Relaxed structures: R-3m Ti5Al2C3(0001) on P-6m2 WC(10-10)

12 cells of Ti5Al2C3(0001) on 12 of WC(10-10), with [2-1-10] along [1-211]; the film is strained by +3.0% and −1.6% in the plane and −0.3% along its normal. The learned potential PET-MAD placed the film on the substrate, for up to three pairs of terminations. DFT then relaxed up to 6 Å on each side of the interface, with the rest of the substrate held and the rest of the film rigid, and the same atoms of each slab alone.

The interface (24 Al, 96 C, 60 Ti and 60 W atoms), relaxed in r2SCAN+rVV10:
240
Lattice="2.8329 8.7147 0 -11.3315 0 0 0 0 40.32" pbc="T T F"
W -8.501 0 6.961
W -5.668 0 6.961
W -2.835 0 6.961
W -0.002 0 6.961
W -8.501 2.904 6.961
W -5.668 2.904 6.961
W -2.835 2.904 6.961
W -0.002 2.904 6.961
W -8.501 5.809 6.961
W -5.668 5.809 6.961
W -2.835 5.809 6.961
W -0.002 5.809 6.961
C -9.918 1.452 7.687
C -7.086 1.452 7.687
C -4.253 1.452 7.687
C -1.42 1.452 7.687
C -7.086 4.357 7.687
C -4.253 4.357 7.687
C -1.42 4.357 7.687
C 1.413 4.357 7.687
C -7.086 7.262 7.687
C -4.253 7.262 7.687
C -1.42 7.262 7.687
C 1.413 7.262 7.687
W -8.5 1.452 9.392
W -5.667 1.452 9.392
W -2.834 1.452 9.392
W -0.002 1.452 9.392
W -8.5 4.357 9.392
W -5.667 4.357 9.392
W -2.834 4.357 9.392
W -0.002 4.357 9.392
W -8.5 7.262 9.392
W -5.667 7.262 9.392
W -2.834 7.262 9.392
W -0.002 7.262 9.392
C -9.92 0 10.248
C -7.087 0 10.248
C -4.254 0 10.248
C -1.421 0 10.248
C -9.92 2.905 10.248
C -7.087 2.905 10.248
C -4.254 2.905 10.248
C -1.422 2.905 10.248
C -7.087 5.81 10.248
C -4.254 5.81 10.248
C -1.422 5.81 10.248
C 1.411 5.81 10.248
W -8.499 0 11.922
W -5.666 0 11.922
W -2.833 0 11.922
W 0 0 11.922
W -8.499 2.905 11.922
W -5.666 2.905 11.922
W -2.833 2.905 11.922
W 0 2.905 11.922
W -8.499 5.81 11.922
W -5.666 5.81 11.922
W -2.833 5.81 11.922
W 0 5.81 11.922
C -9.915 1.452 12.761
C -7.082 1.452 12.761
C -4.249 1.452 12.761
C -1.416 1.452 12.761
C -7.082 4.357 12.761
C -4.249 4.357 12.761
C -1.416 4.357 12.761
C 1.416 4.357 12.761
C -7.082 7.262 12.761
C -4.249 7.262 12.761
C -1.416 7.262 12.761
C 1.416 7.262 12.761
W -0.005 1.446 14.438
W -8.501 1.452 14.423
W -5.663 1.462 14.441
W -8.496 4.361 14.436
W -2.836 4.354 14.445
W -0.002 4.356 14.42
W -5.669 7.256 14.443
W -2.831 7.261 14.426
W 0.005 7.268 14.436
W -2.832 1.456 14.456
W -5.665 4.359 14.46
W -8.498 7.261 14.451
C -7.084 0 15.25
C -9.922 2.9 15.237
C -1.415 5.812 15.236
C -4.237 0.008 15.272
C -1.414 0 15.318
C -7.081 2.909 15.282
C -4.251 2.91 15.323
C -1.426 2.896 15.281
C -7.079 5.81 15.314
C -4.251 5.811 15.293
C 1.425 5.816 15.266
C -7.093 8.705 15.279
W -8.488 0.018 16.911
W -8.524 2.912 16.908
W -0.004 2.914 16.929
W -2.808 5.803 16.932
W 0.008 5.788 16.905
W -2.841 8.708 16.894
W -11.326 0.012 17.01
W -5.692 2.897 16.999
W -2.837 2.892 17.028
W -8.497 5.813 16.993
W -5.644 5.828 17
W -0.021 8.689 17.004
C 1.401 4.346 17.575
C -1.414 4.372 17.593
C -9.883 1.437 17.652
C -7.058 1.44 17.71
C -1.432 7.277 17.651
C -1.328 1.478 17.826
C -7.17 4.294 17.834
C 1.346 7.176 17.849
C -4.247 7.321 17.798
C -4.241 1.446 17.893
C -4.252 4.44 17.863
C -7.078 7.227 17.96
Ti -5.444 0.393 19.571
Ti -2.448 1.117 19.602
Ti -10.753 1.714 19.565
Ti -7.533 2.497 19.583
Ti -4.461 3.194 19.606
Ti -1.476 3.905 19.597
Ti -9.732 4.659 19.576
Ti -6.731 5.394 19.594
Ti -3.702 6.099 19.571
Ti -0.47 6.916 19.571
Ti -8.742 7.511 19.575
Ti -5.75 8.159 19.558
C -9.338 2.931 20.629
C -0.144 5.148 20.636
C -2.263 7.338 20.641
C -10.283 0.056 20.677
C -7.21 0.772 20.669
C -1.086 2.229 20.742
C -6.238 3.685 20.697
C -3.19 4.417 20.709
C -8.401 5.859 20.708
C -5.332 6.564 20.718
C 0.823 8.083 20.696
C -4.141 1.519 20.783
Ti -8.938 1.253 21.922
Ti 0.264 3.436 21.948
Ti -1.866 5.633 21.93
Ti -0.688 0.521 21.952
Ti -5.879 1.993 21.968
Ti -2.807 2.722 21.984
Ti -8.004 4.159 21.959
Ti -4.945 4.888 21.967
Ti 1.207 6.349 21.955
Ti -7.056 7.073 21.982
Ti -3.972 7.811 21.951
Ti -0.919 8.519 21.959
C -9.733 4.651 23.246
C -5.483 0.292 23.256
C -2.414 1.022 23.27
C -10.67 1.75 23.255
C -7.609 2.473 23.252
C -4.538 3.198 23.267
C -1.464 3.932 23.258
C -6.668 5.378 23.26
C -3.591 6.109 23.259
C -0.523 6.832 23.254
C -8.785 7.553 23.258
C -5.716 8.284 23.252
Ti -10.28 0.043 24.328
Ti -7.211 0.769 24.328
Ti -4.142 1.496 24.328
Ti -1.073 2.222 24.328
Ti -9.336 2.948 24.328
Ti -6.267 3.674 24.328
Ti -3.198 4.401 24.328
Ti -0.129 5.127 24.328
Ti -8.391 5.853 24.328
Ti -5.322 6.579 24.328
Ti -2.253 7.305 24.328
Ti 0.816 8.032 24.328
Al -0.676 0.52 26.61
Al -8.939 1.247 26.61
Al -5.87 1.973 26.61
Al -2.801 2.699 26.61
Al 0.268 3.425 26.61
Al -7.994 4.152 26.61
Al -4.925 4.878 26.61
Al -1.856 5.604 26.61
Al 1.213 6.33 26.61
Al -7.05 7.057 26.61
Al -3.981 7.783 26.61
Al -0.912 8.509 26.61
Ti -10.276 0.05 28.854
Ti -7.207 0.776 28.854
Ti -4.138 1.502 28.854
Ti -1.069 2.229 28.854
Ti -9.332 2.955 28.854
Ti -6.263 3.681 28.854
Ti -3.194 4.407 28.854
Ti -0.125 5.133 28.854
Ti -8.388 5.86 28.854
Ti -5.319 6.586 28.854
Ti -2.25 7.312 28.854
Ti 0.819 8.038 28.854
C -5.476 0.295 29.992
C -2.407 1.022 29.992
C -10.669 1.748 29.992
C -7.6 2.474 29.992
C -4.531 3.2 29.992
C -1.463 3.926 29.992
C -9.725 4.653 29.992
C -6.656 5.379 29.992
C -3.587 6.105 29.992
C -0.518 6.831 29.992
C -8.781 7.557 29.992
C -5.712 8.284 29.992
Ti -0.677 0.543 31.144
Ti -8.94 1.27 31.144
Ti -5.871 1.996 31.144
Ti -2.802 2.722 31.144
Ti 0.267 3.448 31.144
Ti -7.996 4.175 31.144
Ti -4.927 4.901 31.144
Ti -1.858 5.627 31.144
Ti 1.211 6.353 31.144
Ti -7.051 7.08 31.144
Ti -3.982 7.806 31.144
Ti -0.913 8.532 31.144
Al -10.274 0.085 33.369
Al -7.205 0.811 33.369
Al -4.136 1.537 33.369
Al -1.067 2.264 33.369
Al -9.33 2.99 33.369
Al -6.261 3.716 33.369
Al -3.192 4.442 33.369
Al -0.123 5.168 33.369
Al -8.386 5.895 33.369
Al -5.317 6.621 33.369
Al -2.248 7.347 33.369
Al 0.821 8.073 33.369

The strained slab of R-3m Ti5Al2C3(0001) alone (24 Al, 36 C and 60 Ti atoms), relaxed in r2SCAN+rVV10:
120
Lattice="2.8329 8.7147 0 -11.3315 0 0 0 0 26.88" pbc="T T F"
Ti -5.487 0.305 6.576
Ti -2.418 1.032 6.577
Ti -10.68 1.758 6.577
Ti -7.611 2.484 6.577
Ti -4.542 3.21 6.578
Ti -1.473 3.937 6.578
Ti -9.736 4.663 6.577
Ti -6.667 5.389 6.576
Ti -3.598 6.116 6.577
Ti -0.529 6.842 6.577
Ti -8.791 7.568 6.577
Ti -5.723 8.294 6.577
C -10.286 0.051 7.592
C -7.217 0.777 7.591
C -4.149 1.503 7.591
C -1.079 2.23 7.591
C -9.342 2.956 7.591
C -6.273 3.683 7.591
C -3.204 4.409 7.591
C -0.135 5.135 7.591
C -8.397 5.861 7.592
C -5.329 6.587 7.591
C -2.26 7.314 7.591
C 0.81 8.04 7.591
Ti -0.686 0.536 8.919
Ti -8.948 1.263 8.919
Ti -5.88 1.989 8.919
Ti -2.811 2.715 8.919
Ti 0.259 3.441 8.919
Ti -8.004 4.167 8.919
Ti -4.935 4.894 8.919
Ti -1.866 5.62 8.919
Ti 1.203 6.346 8.919
Ti -7.06 7.072 8.919
Ti -3.991 7.799 8.919
Ti -0.922 8.525 8.919
C -5.485 0.293 10.195
C -2.416 1.019 10.195
C -10.678 1.745 10.195
C -7.609 2.472 10.195
C -4.54 3.198 10.195
C -1.472 3.924 10.195
C -9.734 4.65 10.195
C -6.665 5.377 10.195
C -3.596 6.103 10.195
C -0.527 6.829 10.195
C -8.79 7.555 10.195
C -5.721 8.281 10.195
Ti -10.284 0.041 11.262
Ti -7.215 0.767 11.262
Ti -4.146 1.493 11.262
Ti -1.077 2.219 11.262
Ti -9.339 2.946 11.262
Ti -6.27 3.672 11.262
Ti -3.201 4.398 11.262
Ti -0.132 5.124 11.262
Ti -8.395 5.85 11.262
Ti -5.326 6.577 11.262
Ti -2.257 7.303 11.262
Ti 0.812 8.029 11.262
Al -0.68 0.518 13.544
Al -8.942 1.244 13.544
Al -5.873 1.97 13.544
Al -2.804 2.697 13.544
Al 0.265 3.423 13.544
Al -7.998 4.149 13.544
Al -4.929 4.875 13.544
Al -1.86 5.601 13.544
Al 1.209 6.328 13.544
Al -7.054 7.054 13.544
Al -3.985 7.78 13.544
Al -0.916 8.506 13.544
Ti -10.28 0.047 15.788
Ti -7.211 0.774 15.788
Ti -4.142 1.5 15.788
Ti -1.073 2.226 15.788
Ti -9.336 2.952 15.788
Ti -6.267 3.679 15.788
Ti -3.198 4.405 15.788
Ti -0.129 5.131 15.788
Ti -8.391 5.857 15.788
Ti -5.322 6.583 15.788
Ti -2.254 7.31 15.788
Ti 0.815 8.036 15.788
C -5.479 0.293 16.926
C -2.41 1.019 16.926
C -10.673 1.745 16.926
C -7.604 2.471 16.926
C -4.535 3.197 16.926
C -1.466 3.924 16.926
C -9.729 4.65 16.926
C -6.66 5.376 16.926
C -3.591 6.102 16.926
C -0.522 6.829 16.926
C -8.784 7.555 16.926
C -5.716 8.281 16.926
Ti -0.681 0.541 18.079
Ti -8.944 1.267 18.079
Ti -5.875 1.993 18.079
Ti -2.806 2.72 18.079
Ti 0.263 3.446 18.079
Ti -7.999 4.172 18.079
Ti -4.93 4.898 18.079
Ti -1.861 5.625 18.079
Ti 1.208 6.351 18.079
Ti -7.055 7.077 18.079
Ti -3.986 7.803 18.079
Ti -0.917 8.529 18.079
Al -10.278 0.082 20.303
Al -7.209 0.808 20.303
Al -4.14 1.535 20.303
Al -1.071 2.261 20.303
Al -9.334 2.987 20.303
Al -6.265 3.713 20.303
Al -3.196 4.44 20.303
Al -0.127 5.166 20.303
Al -8.389 5.892 20.303
Al -5.32 6.618 20.303
Al -2.251 7.345 20.303
Al 0.818 8.071 20.303
